Relaxed structures: Fm-3m BaTe(100) on I4/mmm Ba4As2O(001)

1 cell of BaTe(100) on 1 of Ba4As2O(001), with [01-1] along [010]; the film is strained by +3.5% and +3.5% in the plane and −0.8% along its normal. The learned potential PET-MAD placed the film on the substrate, for up to three pairs of terminations. DFT then relaxed up to 6 Å on each side of the interface, with the rest of the substrate held and the rest of the film rigid, and the same atoms of each slab alone.

The interface (6 As, 18 Ba, 3 O and 6 Te atoms), relaxed in r2SCAN+rVV10:
33
Lattice="5.1361 0 0 0 5.1361 0 0 0 57.6" pbc="T T F"
Ba 0.001 0.014 6.87
As 2.565 2.566 7.603
O 0.003 0.004 9.434
Ba 2.565 0.003 9.846
Ba 5.133 2.574 9.85
As 2.568 2.568 12.34
Ba 0 0 13.019
Ba 2.568 2.568 15.6
As 0 0 16.279
Ba 2.568 0 18.62
Ba 0 2.568 18.62
O 2.568 2.568 18.62
As 0 0 20.961
Ba 2.568 2.568 21.64
Ba 0 0 24.221
As 2.568 2.568 24.9
Ba 2.569 -0.001 27.246
Ba 0.001 2.567 27.243
O 0.001 5.135 27.263
As 2.57 2.567 29.637
Ba 0.004 5.134 30.143
Ba 2.573 2.564 33.242
Te 0.005 5.132 33.46
Te 2.576 2.561 36.797
Ba 0.008 5.128 36.878
Ba 2.576 2.559 40.323
Te 0.008 5.128 40.323
Te 2.576 2.559 43.804
Ba 0.008 5.128 43.804
Ba 2.584 2.566 47.3
Te 0.007 5.132 47.279
Te 2.58 2.562 50.746
Ba 0.015 5.129 50.666

The strained slab of Fm-3m BaTe(100) alone (6 Ba and 6 Te atoms), relaxed in r2SCAN+rVV10:
12
Lattice="5.1361 0 0 0 5.1361 0 0 0 30.72" pbc="T T F"
Te 0.01 5.128 6.678
Ba 2.581 2.557 6.758
Te 2.575 2.561 10.144
Ba 0.01 5.127 10.122
Ba 2.575 2.557 13.618
Te 0.007 5.125 13.618
Te 2.575 2.557 17.099
Ba 0.007 5.125 17.099
Ba 2.584 2.563 20.596
Te 0.007 5.129 20.574
Te 2.579 2.56 24.042
Ba 0.014 5.126 23.961
